Relaxed structures from a DFT study of the Si adatom on Hf/Si-terminated C49 HfSi2(001)

They can include metastable forms and reference structures, such as a clean host or a free molecule. Learned potentials proposed many of the starting structures, and made any amorphous part.

A slab (Hf30Si61), relaxed in r2SCAN with the first 45 atoms held:
91
Lattice="9.1402 -7.2948 0 9.1402 7.2948 0 0 0 24" pbc="T T F"
Si 5.484 -3.644 6.5
Si 9.14 -3.644 6.5
Si 12.796 -3.644 6.5
Hf 3.656 -1.543 6.5
Hf 7.312 -1.543 6.5
Hf 10.968 -1.543 6.5
Hf 14.624 -1.543 6.5
Si 1.828 0.776 6.5
Si 5.484 0.776 6.5
Si 9.14 0.776 6.5
Si 12.796 0.776 6.5
Si 16.452 0.776 6.5
Si 7.312 3.651 6.5
Si 10.968 3.651 6.5
Hf 9.14 5.752 6.5
Hf 9.14 -5.752 8.321
Si 7.312 -3.651 8.321
Si 10.968 -3.651 8.321
Si 1.828 -0.776 8.321
Si 5.484 -0.776 8.321
Si 9.14 -0.776 8.321
Si 12.796 -0.776 8.321
Si 16.452 -0.776 8.321
Hf 3.656 1.543 8.321
Hf 7.312 1.543 8.321
Hf 10.968 1.543 8.321
Hf 14.624 1.543 8.321
Si 5.484 3.644 8.321
Si 9.14 3.644 8.321
Si 12.796 3.644 8.321
Si 5.484 -3.644 10.141
Si 9.14 -3.644 10.141
Si 12.796 -3.644 10.141
Hf 3.656 -1.543 10.141
Hf 7.312 -1.543 10.141
Hf 10.968 -1.543 10.141
Hf 14.624 -1.543 10.141
Si 1.828 0.776 10.141
Si 5.484 0.776 10.141
Si 9.14 0.776 10.141
Si 12.796 0.776 10.141
Si 16.452 0.776 10.141
Si 7.312 3.651 10.141
Si 10.968 3.651 10.141
Hf 9.14 5.752 10.141
Si 10.968 -3.638 11.945
Hf 9.143 -5.756 11.975
Si 7.308 -3.631 11.958
Si 1.828 -0.787 11.976
Si 5.483 -0.781 11.978
Si 9.132 -0.772 11.974
Si 12.805 -0.772 11.974
Si 16.453 -0.781 11.978
Hf 3.653 1.539 11.975
Hf 7.315 1.529 11.969
Hf 10.968 1.53 11.954
Hf 14.622 1.529 11.969
Si 5.488 3.664 11.958
Si 9.144 3.656 11.96
Si 12.792 3.657 11.96
Si 9.134 -3.633 13.85
Si 12.803 -3.633 13.85
Hf 10.968 -1.499 13.802
Si 1.828 0.731 13.779
Si 5.494 0.752 13.774
Si 9.163 0.755 13.787
Si 12.773 0.754 13.787
Si 16.443 0.752 13.774
Si 10.968 3.651 13.848
Si 5.486 -3.639 13.856
Hf 3.654 -1.491 13.868
Hf 7.316 -1.496 13.873
Hf 14.621 -1.496 13.873
Si 7.311 3.656 13.856
Hf 9.142 5.804 13.868
Hf 9.124 -5.795 15.51
Si 7.311 -3.682 15.536
Si 10.968 -3.726 15.538
Hf 3.672 1.5 15.51
Hf 7.319 1.516 15.507
Hf 10.968 1.537 15.527
Hf 14.617 1.516 15.506
Si 5.485 3.613 15.536
Si 9.15 3.606 15.53
Si 12.787 3.606 15.53
Si 5.49 -0.53 15.748
Si 16.447 -0.53 15.748
Si 1.828 -0.524 15.761
Si 9.077 -0.539 15.816
Si 12.86 -0.539 15.816
Si 10.968 -1.642 16.734

A slab (Hf30Si61), relaxed in r2SCAN with the first 45 atoms held:
91
Lattice="9.1402 -7.2948 0 9.1402 7.2948 0 0 0 24" pbc="T T F"
Si 5.484 -3.644 6.5
Si 9.14 -3.644 6.5
Si 12.796 -3.644 6.5
Hf 3.656 -1.543 6.5
Hf 7.312 -1.543 6.5
Hf 10.968 -1.543 6.5
Hf 14.624 -1.543 6.5
Si 1.828 0.776 6.5
Si 5.484 0.776 6.5
Si 9.14 0.776 6.5
Si 12.796 0.776 6.5
Si 16.452 0.776 6.5
Si 7.312 3.651 6.5
Si 10.968 3.651 6.5
Hf 9.14 5.752 6.5
Hf 9.14 -5.752 8.321
Si 7.312 -3.651 8.321
Si 10.968 -3.651 8.321
Si 1.828 -0.776 8.321
Si 5.484 -0.776 8.321
Si 9.14 -0.776 8.321
Si 12.796 -0.776 8.321
Si 16.452 -0.776 8.321
Hf 3.656 1.543 8.321
Hf 7.312 1.543 8.321
Hf 10.968 1.543 8.321
Hf 14.624 1.543 8.321
Si 5.484 3.644 8.321
Si 9.14 3.644 8.321
Si 12.796 3.644 8.321
Si 5.484 -3.644 10.141
Si 9.14 -3.644 10.141
Si 12.796 -3.644 10.141
Hf 3.656 -1.543 10.141
Hf 7.312 -1.543 10.141
Hf 10.968 -1.543 10.141
Hf 14.624 -1.543 10.141
Si 1.828 0.776 10.141
Si 5.484 0.776 10.141
Si 9.14 0.776 10.141
Si 12.796 0.776 10.141
Si 16.452 0.776 10.141
Si 7.312 3.651 10.141
Si 10.968 3.651 10.141
Hf 9.14 5.752 10.141
Hf 9.143 -5.753 11.971
Si 7.3 -3.631 11.953
Si 10.957 -3.625 11.959
Si 1.831 -0.786 11.974
Si 5.481 -0.786 11.974
Si 9.144 -0.791 11.974
Si 12.796 -0.772 11.995
Si 16.448 -0.791 11.974
Hf 3.656 1.526 11.967
Hf 7.309 1.541 11.971
Hf 10.968 1.533 11.966
Hf 14.624 1.533 11.966
Si 5.495 3.669 11.959
Si 9.152 3.664 11.953
Si 12.796 3.656 11.967
Si 12.796 -3.678 13.74
Si 5.481 -3.623 13.847
Si 9.103 -3.625 13.783
Si 1.832 0.738 13.774
Si 5.48 0.738 13.774
Si 9.154 0.736 13.766
Si 16.439 0.737 13.766
Si 12.796 0.783 13.802
Si 7.349 3.669 13.783
Si 10.971 3.671 13.847
Hf 3.656 -1.486 13.865
Hf 7.31 -1.479 13.869
Hf 10.976 -1.499 13.886
Hf 14.617 -1.499 13.886
Hf 9.142 5.816 13.87
Hf 9.114 -5.793 15.496
Si 7.332 -3.656 15.533
Hf 7.338 1.501 15.496
Hf 3.656 1.559 15.516
Hf 10.937 1.556 15.51
Hf 14.656 1.557 15.51
Si 9.12 3.638 15.532
Si 12.796 3.621 15.538
Si 10.785 -3.732 15.587
Si 5.668 3.562 15.587
Si 1.839 -0.509 15.758
Si 5.472 -0.509 15.758
Si 9.154 -0.532 15.758
Si 16.439 -0.532 15.758
Si 12.797 -0.34 15.926
Si 12.796 -2.639 16.037

A slab (Hf30Si61), relaxed in r2SCAN with the first 45 atoms held:
91
Lattice="9.1402 -7.2948 0 9.1402 7.2948 0 0 0 24" pbc="T T F"
Si 5.484 -3.644 6.5
Si 9.14 -3.644 6.5
Si 12.796 -3.644 6.5
Hf 3.656 -1.543 6.5
Hf 7.312 -1.543 6.5
Hf 10.968 -1.543 6.5
Hf 14.624 -1.543 6.5
Si 1.828 0.776 6.5
Si 5.484 0.776 6.5
Si 9.14 0.776 6.5
Si 12.796 0.776 6.5
Si 16.452 0.776 6.5
Si 7.312 3.651 6.5
Si 10.968 3.651 6.5
Hf 9.14 5.752 6.5
Hf 9.14 -5.752 8.321
Si 7.312 -3.651 8.321
Si 10.968 -3.651 8.321
Si 1.828 -0.776 8.321
Si 5.484 -0.776 8.321
Si 9.14 -0.776 8.321
Si 12.796 -0.776 8.321
Si 16.452 -0.776 8.321
Hf 3.656 1.543 8.321
Hf 7.312 1.543 8.321
Hf 10.968 1.543 8.321
Hf 14.624 1.543 8.321
Si 5.484 3.644 8.321
Si 9.14 3.644 8.321
Si 12.796 3.644 8.321
Si 5.484 -3.644 10.141
Si 9.14 -3.644 10.141
Si 12.796 -3.644 10.141
Hf 3.656 -1.543 10.141
Hf 7.312 -1.543 10.141
Hf 10.968 -1.543 10.141
Hf 14.624 -1.543 10.141
Si 1.828 0.776 10.141
Si 5.484 0.776 10.141
Si 9.14 0.776 10.141
Si 12.796 0.776 10.141
Si 16.452 0.776 10.141
Si 7.312 3.651 10.141
Si 10.968 3.651 10.141
Hf 9.14 5.752 10.141
Si 7.275 -3.625 11.949
Si 5.521 3.67 11.949
Hf 9.143 -5.758 11.972
Si 10.968 -3.632 11.971
Si 5.471 -0.79 11.975
Si 9.125 -0.795 11.969
Si 12.812 -0.795 11.969
Si 16.465 -0.79 11.975
Si 1.828 -0.744 12.002
Hf 3.654 1.537 11.973
Hf 7.314 1.532 11.969
Hf 10.968 1.518 11.967
Hf 14.623 1.532 11.969
Si 9.155 3.66 11.967
Si 12.782 3.66 11.968
Si 9.081 -3.651 13.704
Si 12.857 -3.651 13.705
Si 5.428 -3.636 13.817
Hf 10.968 -1.501 13.802
Si 5.493 0.742 13.768
Si 9.15 0.707 13.794
Si 12.787 0.708 13.794
Si 16.444 0.741 13.768
Si 1.828 0.827 13.814
Si 7.369 3.659 13.817
Hf 3.636 -1.477 13.889
Hf 7.279 -1.492 13.867
Hf 14.657 -1.492 13.868
Si 10.968 3.653 13.863
Hf 9.16 5.818 13.889
Hf 9.061 -5.712 15.524
Si 7.214 -3.673 15.532
Hf 7.329 1.511 15.504
Hf 10.968 1.516 15.509
Hf 14.609 1.511 15.504
Hf 3.735 1.583 15.525
Si 5.583 3.622 15.532
Si 9.139 3.611 15.55
Si 12.798 3.611 15.549
Si 5.474 -0.503 15.761
Si 9.174 -0.547 15.85
Si 16.463 -0.503 15.761
Si 1.828 -0.396 15.799
Si 9.731 -2.941 15.905
Si 12.212 -2.938 15.906
Si 12.763 -0.545 15.852

A slab (Hf30Si61), relaxed in r2SCAN with the first 45 atoms held:
91
Lattice="9.1402 -7.2948 0 9.1402 7.2948 0 0 0 24" pbc="T T F"
Si 5.484 -3.644 6.5
Si 9.14 -3.644 6.5
Si 12.796 -3.644 6.5
Hf 3.656 -1.543 6.5
Hf 7.312 -1.543 6.5
Hf 10.968 -1.543 6.5
Hf 14.624 -1.543 6.5
Si 1.828 0.776 6.5
Si 5.484 0.776 6.5
Si 9.14 0.776 6.5
Si 12.796 0.776 6.5
Si 16.452 0.776 6.5
Si 7.312 3.651 6.5
Si 10.968 3.651 6.5
Hf 9.14 5.752 6.5
Hf 9.14 -5.752 8.321
Si 7.312 -3.651 8.321
Si 10.968 -3.651 8.321
Si 1.828 -0.776 8.321
Si 5.484 -0.776 8.321
Si 9.14 -0.776 8.321
Si 12.796 -0.776 8.321
Si 16.452 -0.776 8.321
Hf 3.656 1.543 8.321
Hf 7.312 1.543 8.321
Hf 10.968 1.543 8.321
Hf 14.624 1.543 8.321
Si 5.484 3.644 8.321
Si 9.14 3.644 8.321
Si 12.796 3.644 8.321
Si 5.484 -3.644 10.141
Si 9.14 -3.644 10.141
Si 12.796 -3.644 10.141
Hf 3.656 -1.543 10.141
Hf 7.312 -1.543 10.141
Hf 10.968 -1.543 10.141
Hf 14.624 -1.543 10.141
Si 1.828 0.776 10.141
Si 5.484 0.776 10.141
Si 9.14 0.776 10.141
Si 12.796 0.776 10.141
Si 16.452 0.776 10.141
Si 7.312 3.651 10.141
Si 10.968 3.651 10.141
Hf 9.14 5.752 10.141
Hf 9.14 -5.769 11.968
Si 7.301 -3.625 11.958
Si 10.979 -3.625 11.958
Si 1.825 -0.786 11.974
Si 5.488 -0.791 11.974
Si 9.14 -0.772 11.995
Si 12.792 -0.791 11.974
Si 16.455 -0.786 11.974
Hf 3.653 1.541 11.971
Hf 7.312 1.533 11.966
Hf 10.968 1.533 11.967
Hf 14.627 1.541 11.971
Si 5.496 3.663 11.953
Si 9.14 3.655 11.967
Si 12.784 3.663 11.953
Si 9.14 -3.677 13.739
Si 5.447 -3.626 13.782
Si 12.833 -3.626 13.782
Si 1.825 0.738 13.774
Si 5.498 0.736 13.766
Si 12.783 0.736 13.766
Si 16.456 0.738 13.774
Si 9.14 0.781 13.802
Si 7.315 3.671 13.848
Si 10.966 3.671 13.848
Hf 3.655 -1.479 13.87
Hf 7.319 -1.499 13.886
Hf 10.961 -1.499 13.886
Hf 14.625 -1.479 13.87
Hf 9.14 5.809 13.865
Hf 9.14 -5.734 15.515
Hf 3.682 1.502 15.496
Hf 14.599 1.502 15.497
Hf 7.28 1.556 15.511
Hf 11 1.556 15.51
Si 5.463 3.638 15.533
Si 9.14 3.621 15.539
Si 12.817 3.638 15.533
Si 7.126 -3.732 15.587
Si 11.154 -3.732 15.586
Si 1.816 -0.509 15.758
Si 5.498 -0.532 15.759
Si 12.783 -0.532 15.759
Si 16.464 -0.509 15.758
Si 9.14 -0.341 15.926
Si 9.14 -2.642 16.035

A slab (Hf30Si61), relaxed in r2SCAN with the first 45 atoms held:
91
Lattice="9.1402 -7.2948 0 9.1402 7.2948 0 0 0 24" pbc="T T F"
Si 5.484 -3.644 6.5
Si 9.14 -3.644 6.5
Si 12.796 -3.644 6.5
Hf 3.656 -1.543 6.5
Hf 7.312 -1.543 6.5
Hf 10.968 -1.543 6.5
Hf 14.624 -1.543 6.5
Si 1.828 0.776 6.5
Si 5.484 0.776 6.5
Si 9.14 0.776 6.5
Si 12.796 0.776 6.5
Si 16.452 0.776 6.5
Si 7.312 3.651 6.5
Si 10.968 3.651 6.5
Hf 9.14 5.752 6.5
Hf 9.14 -5.752 8.321
Si 7.312 -3.651 8.321
Si 10.968 -3.651 8.321
Si 1.828 -0.776 8.321
Si 5.484 -0.776 8.321
Si 9.14 -0.776 8.321
Si 12.796 -0.776 8.321
Si 16.452 -0.776 8.321
Hf 3.656 1.543 8.321
Hf 7.312 1.543 8.321
Hf 10.968 1.543 8.321
Hf 14.624 1.543 8.321
Si 5.484 3.644 8.321
Si 9.14 3.644 8.321
Si 12.796 3.644 8.321
Si 5.484 -3.644 10.141
Si 9.14 -3.644 10.141
Si 12.796 -3.644 10.141
Hf 3.656 -1.543 10.141
Hf 7.312 -1.543 10.141
Hf 10.968 -1.543 10.141
Hf 14.624 -1.543 10.141
Si 1.828 0.776 10.141
Si 5.484 0.776 10.141
Si 9.14 0.776 10.141
Si 12.796 0.776 10.141
Si 16.452 0.776 10.141
Si 7.312 3.651 10.141
Si 10.968 3.651 10.141
Hf 9.14 5.752 10.141
Hf 9.13 -5.766 11.957
Si 7.313 -3.636 11.955
Si 10.968 -3.641 11.971
Si 1.828 -0.753 12.007
Si 5.488 -0.795 11.975
Si 9.153 -0.786 11.979
Si 12.783 -0.786 11.979
Si 16.448 -0.795 11.975
Hf 3.666 1.528 11.957
Hf 7.325 1.534 11.955
Hf 10.968 1.541 11.963
Hf 14.612 1.534 11.955
Si 5.484 3.658 11.955
Si 9.146 3.674 11.962
Si 12.791 3.674 11.962
Si 5.461 -3.634 13.838
Si 5.524 0.736 13.761
Si 16.412 0.736 13.761
Si 1.828 0.821 13.797
Si 9.155 0.753 13.771
Si 12.782 0.753 13.771
Si 7.335 3.66 13.838
Si 9.118 -3.656 13.862
Si 12.819 -3.656 13.862
Hf 3.66 -1.46 13.898
Hf 7.332 -1.492 13.852
Hf 10.968 -1.519 13.9
Hf 14.605 -1.492 13.852
Si 10.968 3.675 13.873
Hf 9.137 5.835 13.898
Hf 9 -5.777 15.531
Si 7.253 -3.668 15.518
Hf 3.796 1.518 15.531
Hf 7.341 1.521 15.505
Hf 10.968 1.526 15.515
Hf 14.595 1.521 15.505
Si 5.543 3.627 15.518
Si 9.14 3.62 15.538
Si 12.797 3.62 15.538
Si 10.968 -3.75 15.576
Si 5.553 -0.548 15.742
Si 16.383 -0.548 15.742
Si 9.147 -0.515 15.754
Si 12.79 -0.515 15.754
Si 1.828 -0.422 15.809
Si 10.968 -5.566 17.314

A slab (Hf30Si61), relaxed in r2SCAN with the first 45 atoms held:
91
Lattice="9.1402 -7.2948 0 9.1402 7.2948 0 0 0 24" pbc="T T F"
Si 5.484 -3.644 6.5
Si 9.14 -3.644 6.5
Si 12.796 -3.644 6.5
Hf 3.656 -1.543 6.5
Hf 7.312 -1.543 6.5
Hf 10.968 -1.543 6.5
Hf 14.624 -1.543 6.5
Si 1.828 0.776 6.5
Si 5.484 0.776 6.5
Si 9.14 0.776 6.5
Si 12.796 0.776 6.5
Si 16.452 0.776 6.5
Si 7.312 3.651 6.5
Si 10.968 3.651 6.5
Hf 9.14 5.752 6.5
Hf 9.14 -5.752 8.321
Si 7.312 -3.651 8.321
Si 10.968 -3.651 8.321
Si 1.828 -0.776 8.321
Si 5.484 -0.776 8.321
Si 9.14 -0.776 8.321
Si 12.796 -0.776 8.321
Si 16.452 -0.776 8.321
Hf 3.656 1.543 8.321
Hf 7.312 1.543 8.321
Hf 10.968 1.543 8.321
Hf 14.624 1.543 8.321
Si 5.484 3.644 8.321
Si 9.14 3.644 8.321
Si 12.796 3.644 8.321
Si 5.484 -3.644 10.141
Si 9.14 -3.644 10.141
Si 12.796 -3.644 10.141
Hf 3.656 -1.543 10.141
Hf 7.312 -1.543 10.141
Hf 10.968 -1.543 10.141
Hf 14.624 -1.543 10.141
Si 1.828 0.776 10.141
Si 5.484 0.776 10.141
Si 9.14 0.776 10.141
Si 12.796 0.776 10.141
Si 16.452 0.776 10.141
Si 7.312 3.651 10.141
Si 10.968 3.651 10.141
Hf 9.14 5.752 10.141
Hf 9.143 -5.753 11.971
Si 7.3 -3.631 11.953
Si 10.957 -3.626 11.958
Si 1.831 -0.785 11.974
Si 5.481 -0.785 11.974
Si 9.144 -0.791 11.974
Si 12.796 -0.773 11.994
Si 16.448 -0.791 11.974
Hf 3.656 1.526 11.967
Hf 7.309 1.541 11.971
Hf 10.968 1.533 11.967
Hf 14.624 1.533 11.967
Si 5.495 3.669 11.958
Si 9.152 3.663 11.953
Si 12.796 3.656 11.967
Si 12.796 -3.677 13.738
Si 5.481 -3.623 13.848
Si 9.102 -3.626 13.782
Si 1.831 0.739 13.774
Si 5.481 0.739 13.774
Si 9.154 0.736 13.766
Si 16.438 0.736 13.766
Si 12.796 0.78 13.802
Si 7.35 3.668 13.782
Si 10.971 3.671 13.848
Hf 3.656 -1.485 13.865
Hf 7.311 -1.479 13.87
Hf 10.976 -1.499 13.885
Hf 14.617 -1.5 13.886
Hf 9.141 5.815 13.87
Hf 9.114 -5.793 15.496
Si 7.333 -3.656 15.533
Hf 7.339 1.501 15.496
Hf 3.656 1.562 15.515
Hf 10.937 1.556 15.51
Hf 14.655 1.556 15.51
Si 9.119 3.638 15.532
Si 12.796 3.621 15.539
Si 10.781 -3.731 15.585
Si 5.671 3.563 15.586
Si 1.84 -0.507 15.759
Si 5.472 -0.507 15.759
Si 9.154 -0.532 15.758
Si 16.438 -0.532 15.759
Si 12.797 -0.34 15.925
Si 12.796 -2.642 16.033
